Relaxed surfaces of LiPd3 (Pm-3m)

Miller indices refer to the conventional cell with roughly a = 3.9 Å. A slab's termination, or an adsorbate's site, needn't be the most stable one. Unless it was free, the lattice is the bulk crystal's, which may come from another functional.

A (111) slab with S added as an adsorbate (Li4Pd12S), relaxed in RPBE with the first 8 atoms held:
17
Lattice="5.5508 0 0 2.7754 4.8071 0 0 0 21.0783" pbc="T T F"
Pd 1.396 0.806 5.928
Pd 4.155 0.806 5.928
Pd 2.775 3.195 5.928
Li 5.551 3.205 5.905
Li 2.775 1.602 8.148
Pd 5.551 1.6 8.172
Pd 4.161 4.007 8.172
Pd 6.941 4.007 8.172
Pd 2.776 0.007 10.425
Pd 1.394 2.4 10.425
Pd 4.157 2.4 10.425
Li 0 0 10.463
Pd 1.421 0.82 12.705
Pd 4.131 0.82 12.705
Pd 2.776 3.167 12.705
Li 5.551 3.205 12.795
S 0.001 0 14.296

A (111) slab with S added as an adsorbate (Li4Pd12S), relaxed in RPBE with the first 8 atoms held:
17
Lattice="5.5508 0 0 2.7754 4.8071 0 0 0 21.0783" pbc="T T F"
Pd 1.396 0.806 5.928
Pd 4.155 0.806 5.928
Pd 2.775 3.195 5.928
Li 5.551 3.205 5.905
Li 2.775 1.602 8.148
Pd 5.551 1.6 8.172
Pd 4.161 4.007 8.172
Pd 6.941 4.007 8.172
Li 0 0.001 10.336
Pd 2.775 0 10.427
Pd 4.164 2.405 10.427
Pd 6.938 2.405 10.427
Pd 1.35 0.778 12.716
Pd 4.201 0.778 12.716
Pd 2.775 3.247 12.714
Li 5.551 3.203 12.787
S 2.775 1.603 14.29
